Relaxed point defects in BaK4I6 (R-3c)

Each is one defect in a periodic cell, named by the atoms that it adds and removes. Nearby atoms may have rearranged, and its site needn't be the most stable one. Unless it was free, the lattice is the bulk crystal's, which may come from another functional.

One I vacancy (Ba6I35K24, charge +1), relaxed in r2SCAN+rVV10:
65
Lattice="7.09 12.2803 0 14.18 0 0 0 0 -16.9957" pbc="T T T"
Ba 0.256 0.04 -16.946
I 12.651 6.118 -16.202
I 16.781 8.313 -16.207
I 12.254 10.773 -15.893
K 15.943 4.546 -15.711
K 7.06 3.915 -15.639
K 9.711 8.354 -15.568
K 17.118 11.842 -15.558
I 13.134 2.35 -14.929
I 6.169 9.98 -14.899
Ba 14.079 8.37 -14.193
I 4.292 2.961 -13.52
I 9.146 2.169 -13.369
I 7.72 6.577 -13.373
K 11.569 4.714 -12.661
K 18.494 7.82 -12.701
K 13.859 0.087 -12.504
K 12.455 12.033 -12.481
I 15.49 5.851 -12.356
I 15.662 10.536 -12.2
I 11.441 8.258 -12.106
Ba 6.933 3.934 -11.485
I 9.589 11.677 -10.578
I 13.321 2.709 -10.301
I 19.287 10.29 -10.301
K 2.718 3.438 -9.932
K 8.644 8.024 -9.878
K 14.263 8.097 -9.912
K 9.736 0.729 -9.779
I 9.634 4.397 -9.454
I 5.381 6.21 -9.518
I 5.938 1.531 -9.36
Ba 14.16 0.007 -8.421
I 11.54 7.629 -7.656
I 15.158 10.691 -7.655
I 15.967 6.028 -7.61
K 7.027 4.13 -7.154
K 18.505 8.83 -7.061
K 11.399 11.514 -7.144
K 12.566 4.101 -7.038
I 1.773 2.081 -6.506
I 8.112 9.696 -6.548
I 11.536 0.408 -6.393
Ba 14.226 8.138 -5.679
I 5.52 1.868 -4.903
I 9.784 3.795 -4.836
I 6.01 6.579 -4.803
K 8.718 0.042 -4.329
K 2.819 4.75 -4.289
K 9.8 7.44 -4.31
K 7.224 12.236 -4.217
I 12.253 10.156 -3.85
I 16.841 8.896 -3.676
I 13.45 5.575 -3.631
Ba 7.075 4.023 -2.859
I 1.506 2.389 -1.93
I 8.663 9.934 -1.875
K 4.489 0.495 -1.753
I 18.778 12.222 -1.812
K 11.58 3.547 -1.473
K 5.419 8.307 -1.489
K 14.058 8.418 -1.443
I 7.856 1.302 -0.926
I 8.973 5.924 -0.887
I 4.52 4.917 -0.845

One I vacancy (Ba6I35K24, charge -1), relaxed in r2SCAN+rVV10:
65
Lattice="7.09 12.2803 0 14.18 0 0 0 0 -16.9957" pbc="T T T"
Ba 0.34 0.007 -16.808
I 13.115 10.68 -16.225
I 12.568 6.053 -16.116
I 16.833 7.786 -16.142
K 7.109 4.05 -15.58
K 15.777 4.136 -15.592
K 9.785 8.707 -15.574
K 17.039 11.663 -15.569
I 12.584 2.137 -15.046
I 6.002 9.771 -15.041
Ba 14.175 8.278 -14.138
K 4.25 0.125 -13.652
I 8.952 2.033 -13.287
I 4.36 3.696 -13.349
I 7.963 6.578 -13.278
K 11.479 4.725 -12.753
K 4.353 7.535 -12.756
K 7.078 12.241 -12.739
I 15.215 5.736 -12.162
I 11.452 8.41 -12.184
I 16.053 10.271 -12.22
Ba 7.048 3.967 -11.341
I 13.219 2.531 -10.434
I 19.652 10.12 -10.397
I 9.808 11.816 -10.405
K 9.832 0.641 -9.938
K 2.751 3.452 -9.904
K 8.671 8.149 -9.93
K 14.179 8.268 -9.934
I 9.755 4.468 -9.37
I 5.426 6.202 -9.378
I 5.994 1.647 -9.185
Ba 0.037 0.006 -8.464
I 15.882 6.096 -7.64
I 11.507 7.775 -7.634
I 15.187 10.736 -7.631
K 7.102 4.143 -7.064
K 12.578 4.115 -7.107
K 18.548 8.837 -7.096
K 11.428 11.628 -7.043
I 11.499 0.379 -6.516
I 1.657 2.17 -6.488
I 8.127 9.766 -6.492
Ba 14.191 8.21 -5.661
I 5.401 1.987 -4.783
I 9.801 3.725 -4.819
I 6.082 6.635 -4.796
K 14.161 0.004 -4.202
K 2.774 4.761 -4.224
K 9.861 7.516 -4.24
K 15.881 12.272 -4.167
I 13.21 5.663 -3.702
I 16.884 8.654 -3.695
I 12.478 10.316 -3.696
Ba 7.12 4.101 -2.834
I 15.231 2.517 -1.997
I 8.691 10.062 -2.029
I 18.712 11.956 -1.853
K 4.365 0.704 -1.428
K 11.535 3.372 -1.369
K 14.194 8.168 -1.419
K 5.482 8.282 -1.388
I 8.1 1.551 -0.871
I 4.453 4.584 -0.885
I 8.877 6.14 -0.856

One Ba vacancy (Ba5I36K24, charge -2), relaxed in r2SCAN+rVV10:
65
Lattice="7.09 12.2803 0 14.18 0 0 0 0 -16.9957" pbc="T T T"
I 12.603 5.968 -16.285
I 16.892 7.941 -16.286
I 13.033 10.662 -16.281
K 15.584 3.69 -15.683
K 9.578 9.215 -15.682
K 17.378 11.654 -15.681
K 7.088 4.083 -15.515
I 2.647 0.44 -14.999
I 12.47 2.084 -14.993
I 6.144 9.762 -14.989
Ba 14.179 8.188 -14.329
I 8.214 6.565 -13.253
I 8.668 1.877 -13.25
I 4.385 3.821 -13.249
K 5.399 0.002 -12.913
K 14.178 0.002 -12.914
K 11.473 4.686 -12.912
K 18.558 7.594 -12.909
I 15.109 5.674 -12.275
I 11.543 8.641 -12.267
I 15.889 10.239 -12.269
Ba 7.091 4.091 -11.289
I 13.176 2.521 -10.471
I 19.588 10.15 -10.474
I 9.771 11.888 -10.473
K 9.852 0.601 -9.987
K 2.685 3.44 -9.983
K 8.73 8.226 -9.986
K 14.181 8.18 -9.993
I 6.042 1.595 -9.295
I 9.779 4.433 -9.301
I 5.451 6.249 -9.298
Ba 21.266 12.277 -8.506
I 15.816 6.024 -7.7
I 11.491 7.845 -7.701
I 15.232 10.678 -7.71
K 12.541 4.046 -7.017
K 7.091 4.093 -7.009
K 18.585 8.834 -7.018
K 11.415 11.675 -7.021
I 11.495 0.387 -6.534
I 1.682 2.125 -6.541
I 8.09 9.755 -6.54
Ba 14.179 8.187 -5.714
I 5.365 2.044 -4.734
I 9.724 3.636 -4.735
I 6.164 6.604 -4.728
K 2.705 4.679 -4.094
K 9.791 7.589 -4.092
K 7.097 12.276 -4.094
K 15.878 12.269 -4.085
I 16.885 8.459 -3.756
I 12.602 10.406 -3.756
I 13.052 5.715 -3.75
Ba 7.088 4.088 -2.671
I 15.127 2.515 -2.011
I 8.798 10.194 -2.012
I 18.629 11.843 -2.007
K 14.178 8.193 -1.49
K 3.902 0.624 -1.326
K 11.693 3.067 -1.326
K 5.688 8.587 -1.32
I 8.208 1.593 -0.726
I 4.371 4.372 -0.721
I 8.682 6.304 -0.717

One Ba vacancy (Ba5I36K24, charge -1, atomic moments summing to 0.6 μB), relaxed in r2SCAN+rVV10:
65
Lattice="7.09 12.2803 0 14.18 0 0 0 0 -16.9957" pbc="T T T"
I 12.637 6.049 -16.274
I 17.012 8.024 -16.237
I 13.103 10.721 -16.174
K 9.629 9.012 -15.677
K 17.306 11.775 -15.648
K 15.63 3.622 -15.539
K 7.046 4.004 -15.549
I 6.146 9.906 -15.131
I 2.501 0.202 -15.044
I 12.514 2.131 -15.02
Ba 14.25 8.2 -14.267
I 8.792 1.945 -13.262
I 4.383 3.499 -13.288
I 8.022 6.615 -13.299
K 11.476 4.692 -12.875
K 4.446 7.654 -12.853
K 12.448 12.232 -12.853
K 14.099 0.03 -12.836
I 15.27 5.683 -12.27
I 11.535 8.505 -12.271
I 15.882 10.308 -12.222
Ba 7.073 4.068 -11.32
I 19.586 10.153 -10.472
I 9.756 11.856 -10.494
I 13.195 2.558 -10.448
K 8.727 8.196 -9.957
K 14.205 8.166 -9.973
K 9.838 0.649 -9.926
K 2.718 3.427 -9.928
I 5.424 6.235 -9.357
I 6.046 1.587 -9.311
I 9.757 4.463 -9.331
Ba -0.001 0 -8.504
I 11.518 7.816 -7.67
I 15.216 10.698 -7.69
I 15.857 6.047 -7.648
K 12.548 4.084 -7.055
K 18.549 8.851 -7.078
K 11.433 11.624 -7.08
K 7.069 4.115 -7.034
I 8.077 9.725 -6.56
I 11.512 0.426 -6.511
I 1.697 2.118 -6.537
Ba 14.202 8.208 -5.681
I 5.408 1.955 -4.791
I 9.738 3.786 -4.733
I 5.99 6.594 -4.733
K 8.823 0.057 -4.151
K 16.834 4.621 -4.169
K 7.171 12.245 -4.174
K 9.784 7.593 -4.127
I 13.259 5.648 -3.711
I 16.888 8.796 -3.714
I 12.464 10.319 -3.74
Ba 7.019 4.078 -2.744
I 8.746 10.149 -1.979
I 18.777 12.085 -1.955
I 15.103 2.339 -1.845
K 14.212 8.265 -1.462
K 5.633 8.66 -1.456
K 3.96 0.49 -1.347
K 11.635 3.27 -1.319
I 8.178 1.565 -0.831
I 4.245 4.227 -0.786
I 8.606 6.239 -0.729

One interstitial I atom (Ba6I37K24, charge +1), relaxed in r2SCAN+rVV10:
67
Lattice="7.09 12.2803 0 14.18 0 0 0 0 -16.9957" pbc="T T T"
I 16.852 8.037 -16.253
I 12.52 6.132 -16.198
I 12.908 10.793 -16.017
K 15.75 4.549 -15.79
K 16.814 11.67 -15.779
I 2.747 1.26 -15.625
K 7.132 4.065 -15.632
K 9.855 8.673 -15.594
I 12.373 2.223 -15.237
I 6.217 9.73 -15.036
Ba 14.198 8.243 -14.21
I 4.437 3.992 -13.398
I 8.834 1.883 -13.281
I 8.213 6.549 -13.293
I 2.58 0.156 -12.956
K 4.42 7.54 -12.764
K 13.091 0.006 -12.749
K 11.486 4.798 -12.747
K 13.109 12.082 -12.568
I 15.149 5.668 -12.287
I 11.589 8.515 -12.158
I 16.056 10.241 -12.238
Ba 7.086 4.041 -11.376
I 13.26 2.543 -10.463
I 19.519 10.066 -10.264
I 9.75 11.356 -10.188
K 2.75 3.576 -9.991
K 14.265 8.121 -9.923
K 8.69 7.913 -9.833
K 9.757 0.655 -9.741
I 5.903 1.538 -9.439
I 9.768 4.334 -9.362
I 5.444 6.185 -9.383
Ba 14.1 0.022 -8.425
I 11.549 7.643 -7.678
I 15.933 6.049 -7.645
I 15.113 10.7 -7.648
K 7.08 4.074 -7.118
K 12.596 4.098 -7.059
K 18.48 8.801 -7.054
K 11.495 11.601 -6.992
I 1.744 2.122 -6.584
I 8.257 9.789 -6.576
I 11.473 0.367 -6.445
Ba 14.196 8.123 -5.679
I 5.468 1.937 -4.879
I 6.128 6.661 -4.872
I 9.791 3.761 -4.843
K 2.772 4.775 -4.273
K 9.838 7.495 -4.282
K 7.185 12.234 -4.27
K 15.753 12.261 -4.284
I 12.419 10.241 -3.782
I 13.302 5.6 -3.652
I 16.866 8.633 -3.709
Ba 7.08 4.116 -2.897
I 18.574 11.969 -2.067
I 15.372 2.441 -2.034
I 8.771 10.102 -1.911
K 4.435 0.593 -1.715
K 11.376 3.472 -1.51
K 5.507 8.185 -1.491
K 14.117 8.297 -1.452
I 7.967 1.506 -0.959
I 4.442 4.658 -0.907
I 8.826 6.159 -0.902
Ba 14.103 0.002 -0.067

One interstitial I atom (Ba6I37K24, charge -1), relaxed in r2SCAN+rVV10:
67
Lattice="7.09 12.2803 0 14.18 0 0 0 0 -16.9957" pbc="T T T"
I 13.395 10.797 -15.969
K 15.649 4.346 -15.865
I 12.108 6.162 -15.916
I 16.912 7.762 -15.824
K 7.099 4.134 -15.512
K 9.638 8.851 -15.465
K 16.961 11.586 -15.462
I 12.797 2.289 -15.069
I 6.096 9.856 -15.108
I 2.787 0.181 -15.028
Ba 14.134 8.161 -14.033
I 9.025 2.038 -13.291
I 4.425 3.526 -13.272
I 7.99 6.661 -13.213
K 0.065 0.037 -12.834
K 4.398 7.417 -12.762
K 11.482 4.736 -12.662
K 12.581 12.256 -12.698
I 15.257 5.642 -12.142
I 15.703 10.36 -12.059
I 11.474 8.462 -12.03
Ba 7.143 4.009 -11.346
I 19.619 10.089 -10.675
I 13.156 2.493 -10.552
I 9.784 11.876 -10.534
K 9.822 0.608 -9.917
K 2.725 3.293 -9.925
K 14.146 8.034 -9.757
K 8.796 8.156 -9.832
I 5.234 5.995 -9.469
I 6.203 1.474 -9.366
I 9.771 4.672 -9.32
Ba 21.217 12.225 -8.612
I 15.263 10.54 -7.705
K 18.5 8.665 -7.613
I 15.728 5.759 -7.526
I 11.681 7.969 -7.336
K 7.052 4.045 -7.107
K 11.713 11.503 -7.029
K 12.399 4.349 -6.908
I 11.481 0.877 -6.79
I 7.783 9.544 -6.73
I 1.916 1.645 -6.588
Ba 14.732 8.102 -5.255
I 5.842 6.418 -4.903
I 5.557 1.897 -4.811
I 9.569 3.707 -4.751
I 17.761 9.68 -4.569
K 2.902 4.138 -4.495
K 9.476 7.542 -4.375
K 20.818 11.979 -4.353
K 8.806 0.249 -4.33
I 12.459 6.021 -3.648
I 13.011 10.486 -3.631
Ba 6.948 4.142 -2.72
I 16.218 6.637 -2.509
I 14.77 2.555 -2.321
I 9.018 10.362 -2.202
K 4.974 8.289 -1.636
I 18.514 12.008 -1.636
K 4.577 0.463 -1.36
K 11.414 3.463 -1.409
K 13.563 8.18 -1.222
I 8.298 6.542 -0.824
I 8.227 1.737 -0.744
I 4.347 3.854 -0.642
Ba 0.162 0.065 -0.108

One interstitial K atom (Ba6I36K25, charge +1), relaxed in r2SCAN+rVV10:
67
Lattice="7.09 12.2803 0 14.18 0 0 0 0 -16.9957" pbc="T T T"
I 12.986 5.801 -16.306
I 16.986 8.008 -16.185
I 12.89 10.692 -16.131
K 16.958 11.674 -15.587
K 7.15 4.116 -15.46
K 15.821 3.882 -15.215
I 12.394 2.077 -15.097
K 9.529 9.158 -15.074
I 6.089 9.875 -15.087
I 2.572 0.487 -15.011
Ba 14.22 8.208 -14.311
I 8.813 2.085 -13.186
I 4.464 3.623 -13.221
I 7.862 6.72 -13.167
K 14.043 0.03 -12.78
K 5.534 0.086 -12.77
K 11.42 4.725 -12.753
K 18.481 7.577 -12.804
I 11.527 8.352 -12.269
I 15.825 10.4 -12.32
I 15.293 5.778 -12.222
Ba 7.051 4.152 -11.172
I 13.17 2.582 -10.563
I 9.781 11.815 -10.647
I 19.576 10.073 -10.494
K 2.697 3.436 -9.996
K 14.202 8.311 -9.997
K 9.829 0.641 -9.941
K 8.733 8.244 -9.937
I 6.172 1.48 -9.348
I 9.822 4.639 -9.34
I 5.216 6.037 -9.04
Ba 0.026 0.031 -8.658
I 15.444 5.94 -7.793
I 11.521 8.038 -7.731
I 15.368 10.663 -7.615
K 11.446 11.667 -7.152
K 7.291 3.977 -7.057
K 12.512 4.046 -7.119
K 18.638 8.992 -7.11
I 1.853 2.028 -6.673
I 11.584 0.484 -6.611
I 8.034 9.823 -6.629
Ba 14.176 8.222 -5.651
K 3.371 4.818 -5.271
I 5.512 2.081 -4.758
I 6.381 6.631 -4.816
I 9.809 3.578 -4.721
K 9.746 7.544 -4.664
K 0.07 0.04 -4.357
K 8.707 0.071 -4.29
I 17.024 8.236 -3.871
I 12.521 10.515 -3.839
I 12.801 5.893 -3.645
Ba 7.193 4.168 -2.691
I 15.201 2.612 -2.125
I 18.611 11.818 -2.124
I 8.801 10.132 -2.015
K 15.623 6.046 -1.631
K 5.569 8.305 -1.464
K 4.389 0.791 -1.441
K 11.416 3.326 -1.438
K 11.784 8.308 -1.342
I 8.101 1.552 -0.788
I 4.462 4.481 -0.713
I 8.971 6.236 -0.647
Ba 14.173 0.08 -0.126

I in place of one K atom (Ba6I37K23, charge +2), relaxed in r2SCAN+rVV10:
66
Lattice="7.09 12.2803 0 14.18 0 0 0 0 -16.9957" pbc="T T T"
Ba 0.033 0.007 -16.914
I 13.174 10.446 -16.164
I 12.842 5.679 -16.134
I 17.097 7.865 -16.125
K 10.012 8.823 -15.676
K 16.488 11.667 -15.676
K 16.083 3.896 -15.566
K 7.108 4.128 -15.623
I 2.794 0.316 -15.089
I 19.558 10.151 -14.771
I 12.804 2.311 -14.73
Ba 14.335 8.024 -14.145
I 7.964 6.844 -13.467
I 8.877 2.065 -13.293
I 4.489 3.708 -13.212
K 11.327 4.998 -12.765
I 19.976 12.269 -12.754
K 5.433 0.008 -12.739
K 4.214 7.258 -12.722
I 11.594 8.56 -12.288
I 15.979 10.242 -12.185
I 15.086 5.47 -12.057
Ba 7.22 4.296 -11.358
I 5.781 9.952 -10.813
I 12.688 2.163 -10.708
I 9.901 11.931 -10.384
K 14.214 8.156 -9.879
K 9.044 8.343 -9.917
K 9.443 0.695 -9.82
K 2.858 3.39 -9.842
I 9.954 4.453 -9.385
I 5.77 6.708 -9.377
I 6.075 1.867 -9.326
Ba 7.145 12.231 -8.548
I 16.151 6.193 -7.637
I 11.551 7.673 -7.577
I 14.986 10.772 -7.637
K 7.181 4.238 -7.073
K 11.477 11.65 -7.048
K 12.552 4.137 -6.887
K 18.523 8.88 -6.854
I 11.466 0.246 -6.661
I 1.465 2.247 -6.611
I 8.148 9.787 -6.556
Ba 14.235 8.181 -5.648
I 5.332 2.033 -4.85
I 9.786 3.572 -4.843
I 6.147 6.663 -4.81
K 2.77 4.697 -4.26
K 8.64 0.002 -4.249
K 9.888 7.565 -4.232
K 21.204 12.276 -4.242
I 13.257 5.618 -3.704
I 16.885 8.717 -3.65
I 12.437 10.245 -3.652
Ba 7.118 4.104 -2.865
I 15.195 2.47 -1.913
I 8.57 10.033 -1.881
I 18.542 12.033 -1.823
K 11.448 3.411 -1.626
K 5.488 8.132 -1.641
K 4.359 0.635 -1.447
K 14.263 8.064 -1.436
I 7.875 1.518 -0.887
I 4.433 4.587 -0.921
I 9.034 6.087 -0.882

I in place of one K atom (Ba6I37K23, charge -2), relaxed in r2SCAN+rVV10:
66
Lattice="7.09 12.2803 0 14.18 0 0 0 0 -16.9957" pbc="T T T"
I 12.332 6.251 -16.224
I 16.779 7.562 -16.228
I 13.416 10.767 -16.217
Ba 7.09 12.278 -16.228
K 15.857 4.042 -15.566
K 7.09 4.096 -15.632
K 9.75 8.812 -15.565
K 16.945 11.707 -15.56
I 3.16 0.675 -15.335
I 12.029 2.413 -15.334
I 6.083 9.202 -15.338
Ba 14.179 8.191 -14.23
I 8.612 1.92 -13.288
I 4.447 3.879 -13.287
I 8.225 6.503 -13.291
I 21.252 12.261 -12.751
K 5.458 0.008 -12.749
K 11.454 4.735 -12.746
K 18.539 7.563 -12.742
I 15.325 5.795 -12.21
I 11.538 8.406 -12.205
I 15.687 10.377 -12.212
Ba 7.095 4.1 -11.271
I 13.204 3.082 -10.161
I 19.084 9.891 -10.151
I 10.247 11.597 -10.166
K 9.825 0.575 -9.927
K 2.682 3.478 -9.926
K 8.761 8.227 -9.926
K 14.186 8.188 -9.868
Ba 14.177 0 -9.268
I 6.281 1.545 -9.276
I 9.715 4.677 -9.277
I 5.287 6.077 -9.275
I 15.82 6 -7.528
I 11.471 7.865 -7.531
I 15.249 10.702 -7.532
K 7.095 4.097 -7.073
K 12.606 4.039 -6.958
K 18.562 8.901 -6.952
K 11.373 11.628 -6.963
I 11.68 0.427 -6.725
I 1.618 1.947 -6.724
I 7.969 9.902 -6.726
Ba 14.182 8.188 -5.615
I 5.322 1.997 -4.829
I 9.792 3.615 -4.827
I 6.157 6.673 -4.826
K 2.547 4.402 -4.252
K 9.633 7.87 -4.251
K 9.091 0.003 -4.249
K 7.09 12.276 -4.25
I 13.261 5.609 -3.668
I 16.878 8.684 -3.673
I 12.406 10.283 -3.679
Ba 7.089 4.091 -2.892
I 15.06 2.369 -1.778
I 8.708 10.327 -1.773
I 18.779 11.855 -1.772
K 4.284 0.651 -1.542
K 11.472 3.39 -1.54
K 5.509 8.242 -1.544
K 14.175 8.199 -1.431
I 8.185 1.598 -0.974
I 4.382 4.401 -0.976
I 8.706 6.281 -0.975

I in place of one K atom (Ba6I37K23, charge +1, atomic moments summing to 0.7 μB), relaxed in r2SCAN+rVV10:
66
Lattice="7.09 12.2803 0 14.18 0 0 0 0 -16.9957" pbc="T T T"
Ba 7.117 12.273 -16.824
I 16.868 7.625 -16.179
I 13.189 10.491 -16.186
I 12.695 5.732 -16.087
K 16.024 4.002 -15.589
K 7.12 4.08 -15.625
K 9.958 8.841 -15.649
K 16.648 11.566 -15.646
I 2.846 0.356 -15.112
I 19.803 9.785 -15.063
I 12.866 2.309 -14.604
Ba 14.245 8.056 -14.133
I 8.045 6.731 -13.466
I 8.864 2.042 -13.283
I 4.454 3.698 -13.269
K 18.406 7.324 -12.827
K 5.473 0.012 -12.741
I 12.973 0.002 -12.734
K 11.335 4.95 -12.662
I 11.55 8.565 -12.229
I 15.948 10.276 -12.21
I 15.176 5.59 -12.053
Ba 7.143 4.256 -11.366
I 5.784 9.972 -10.891
I 12.89 2.562 -10.391
I 9.946 11.882 -10.368
K 9.603 0.779 -9.853
K 2.796 3.385 -9.881
K 14.218 8.207 -9.875
K 8.948 8.267 -9.902
I 5.631 6.602 -9.407
I 6.083 1.812 -9.321
I 9.779 4.619 -9.33
Ba 7.129 12.271 -8.65
I 16.083 6.168 -7.595
I 11.558 7.754 -7.572
I 15.013 10.807 -7.644
K 7.089 4.249 -7.07
K 11.458 11.648 -7.072
K 12.57 4.133 -7.023
K 18.566 8.842 -6.876
I 11.485 0.193 -6.662
I 1.505 2.186 -6.584
I 8.097 9.8 -6.598
Ba 14.244 8.226 -5.645
I 5.348 2.016 -4.851
I 9.805 3.554 -4.875
I 6.152 6.671 -4.735
K 8.71 0.006 -4.254
K 9.838 7.614 -4.254
K 2.743 4.654 -4.248
K 21.199 12.275 -4.244
I 13.271 5.61 -3.77
I 12.421 10.259 -3.658
I 16.887 8.747 -3.631
Ba 7.152 4.061 -2.869
I 15.179 2.464 -1.888
I 8.581 10.077 -1.894
I 18.575 12.096 -1.842
K 11.487 3.453 -1.622
K 5.463 8.144 -1.489
K 4.359 0.636 -1.427
K 14.18 8.044 -1.439
I 7.92 1.486 -0.878
I 4.461 4.497 -0.937
I 8.989 6.101 -0.908

I in place of one K atom (Ba6I37K23, charge -1, atomic moments summing to 0.7 μB), relaxed in r2SCAN+rVV10:
66
Lattice="7.09 12.2803 0 14.18 0 0 0 0 -16.9957" pbc="T T T"
Ba 14.145 0.127 -16.476
I 12.388 6.357 -16.303
I 16.92 7.737 -16.154
I 13.365 10.809 -16.137
K 7.103 4.049 -15.607
K 15.871 4.111 -15.592
K 9.85 8.91 -15.559
K 16.962 11.732 -15.523
I 12.132 2.56 -15.413
I 2.993 0.589 -15.183
I 6.065 9.579 -14.927
Ba 14.222 8.202 -14.213
I 8.744 1.952 -13.29
I 4.462 3.801 -13.27
I 8.144 6.562 -13.296
K 11.374 4.824 -12.851
I 20.695 12.272 -12.755
K 5.519 0.02 -12.746
K 4.313 7.449 -12.641
I 15.262 5.729 -12.196
I 11.55 8.432 -12.213
I 15.775 10.373 -12.21
Ba 7.138 4.078 -11.279
I 13.167 2.701 -10.582
I 10.077 11.666 -10.32
I 19.125 9.767 -10.082
K 9.858 0.557 -9.956
K 2.772 3.383 -9.931
K 8.782 8.149 -9.895
K 14.203 8.234 -9.886
I 6.244 1.493 -9.348
I 9.839 4.536 -9.337
I 5.335 5.979 -9.209
Ba 7.044 12.144 -9.036
I 15.777 6.009 -7.613
I 11.485 7.835 -7.583
I 15.252 10.713 -7.542
K 7.168 4.003 -7.064
K 12.634 4.018 -7.098
K 11.374 11.626 -7.059
K 18.536 8.801 -6.896
I 1.586 1.977 -6.769
I 11.639 0.454 -6.696
I 8.033 9.853 -6.632
Ba 14.175 8.203 -5.628
I 5.307 1.982 -4.828
I 9.818 3.657 -4.808
I 6.176 6.646 -4.81
K 8.999 0.008 -4.253
K 2.609 4.496 -4.307
K 21.265 12.277 -4.252
K 9.695 7.768 -4.207
I 13.292 5.632 -3.686
I 16.91 8.656 -3.693
I 12.378 10.291 -3.677
Ba 7.083 4.078 -2.87
I 15.144 2.408 -1.883
I 18.725 11.844 -1.796
I 8.668 10.285 -1.748
K 11.45 3.509 -1.592
K 4.29 0.647 -1.449
K 5.529 8.263 -1.41
K 14.261 8.301 -1.437
I 8.18 1.579 -0.955
I 4.395 4.437 -0.916
I 8.668 6.273 -0.884

I in place of one Ba atom (Ba5I37K24, charge +1), relaxed in r2SCAN+rVV10:
66
Lattice="7.09 12.2803 0 14.18 0 0 0 0 -16.9957" pbc="T T T"
I 13.282 10.459 -16.369
I 12.658 5.703 -16.005
I 17.106 7.837 -15.97
K 16.714 11.519 -15.877
K 6.987 4.502 -15.606
K 10.057 8.983 -15.605
K 15.956 3.93 -15.393
I 6.607 9.832 -15.429
I 12.339 1.491 -15.22
I 3.047 0.452 -14.868
Ba 14.251 8.119 -14.174
I 9.203 2.409 -13.468
I 7.763 7.028 -13.258
I 4.501 3.866 -13.234
K 7.419 12.143 -12.81
K 11.679 4.844 -12.558
K 12.597 12.204 -12.598
K 18.416 7.491 -12.503
I 11.482 8.475 -12.263
I 15.752 10.493 -12.274
I 15.261 5.746 -12.044
Ba 7.25 4.216 -11.384
I 13.355 2.432 -10.642
I 19.594 10.185 -10.537
I 9.886 11.745 -10.291
K 9.904 0.713 -10.027
K 2.868 3.443 -9.858
K 8.632 8.251 -9.863
K 14.08 8.323 -9.889
I 6.235 1.596 -9.499
I 9.908 4.464 -9.364
I 5.499 6.188 -9.274
Ba 0.002 -0.001 -8.498
I 15.771 6.091 -7.722
I 11.364 7.819 -7.635
I 15.034 10.685 -7.498
K 7.19 3.957 -7.108
K 12.641 4.027 -7.133
K 18.402 8.837 -7.144
K 11.369 11.567 -6.973
I 11.387 0.534 -6.707
I 1.681 2.094 -6.46
I 7.917 9.846 -6.354
Ba 14.02 8.063 -5.615
I 6.007 6.537 -4.958
I 5.523 1.786 -4.722
I 9.79 3.806 -4.735
K 2.857 4.792 -4.496
K 8.676 0.073 -4.4
K 9.591 7.436 -4.442
K 13.854 0.136 -4.188
I 16.767 8.422 -3.766
I 13.513 5.251 -3.742
I 12.07 9.863 -3.525
Ba 7.021 4.165 -2.826
I 18.225 11.835 -2.133
I 8.932 10.79 -1.777
I 14.677 2.443 -1.568
K 5.313 8.347 -1.607
K 11.225 3.293 -1.394
K 14.283 7.783 -1.391
K 4.552 0.768 -1.127
I 4.168 4.455 -1.028
I 8.61 6.581 -0.994
I 7.984 1.829 -0.624
I 7.09 12.278 0

I in place of one Ba atom (Ba5I37K24, charge +3), relaxed in r2SCAN+rVV10:
66
Lattice="7.09 12.2803 0 14.18 0 0 0 0 -16.9957" pbc="T T T"
I 12.594 5.874 -15.95
I 16.971 7.977 -15.954
I 12.967 10.719 -15.944
K 7.096 4.09 -15.77
K 15.969 4.446 -15.569
K 10.039 8.519 -15.564
K 16.537 11.607 -15.566
I 2.313 0.966 -15.303
I 12.191 1.529 -15.302
I 6.762 9.8 -15.301
Ba 14.177 8.185 -14.01
I 9.245 2.353 -13.517
I 4.519 3.08 -13.531
I 7.509 6.824 -13.525
K 14.177 0.006 -12.741
K 11.686 4.791 -12.545
K 18.368 7.727 -12.548
K 12.495 12.037 -12.539
I 15.438 5.695 -12.148
I 11.4 8.348 -12.135
I 15.718 10.502 -12.14
Ba 7.09 4.093 -11.495
I 13.266 2.543 -10.479
I 19.534 10.218 -10.485
I 9.744 11.808 -10.49
K 9.841 0.74 -9.816
K 2.812 3.383 -9.815
K 8.617 8.151 -9.815
K 14.185 8.174 -9.802
I 6.167 1.56 -9.472
I 9.748 4.561 -9.477
I 5.357 6.161 -9.477
Ba 0.001 0 -8.499
I 15.915 6.114 -7.52
I 11.523 7.72 -7.521
I 15.103 10.718 -7.524
K 7.094 4.1 -7.195
K 12.653 4.128 -7.183
K 18.456 8.894 -7.182
K 11.429 11.539 -7.182
I 11.524 0.475 -6.515
I 1.739 2.062 -6.512
I 8.008 9.739 -6.518
Ba 14.18 8.184 -5.505
I 5.557 1.771 -4.86
I 9.874 3.933 -4.856
I 5.844 6.585 -4.855
K 8.781 0.237 -4.455
K 2.912 4.555 -4.454
K 9.585 7.49 -4.454
K 7.09 12.277 -4.259
I 13.773 5.454 -3.469
I 16.754 9.19 -3.476
I 12.026 9.925 -3.48
Ba 7.093 4.094 -2.988
I 14.503 2.487 -1.698
I 9.078 10.755 -1.696
I 18.953 11.326 -1.696
K 4.736 0.675 -1.43
K 11.227 3.767 -1.43
K 5.306 7.851 -1.431
K 14.176 8.196 -1.229
I 8.301 1.562 -1.051
I 4.299 4.307 -1.047
I 8.675 6.411 -1.049
I 14.181 0.005 -0.002
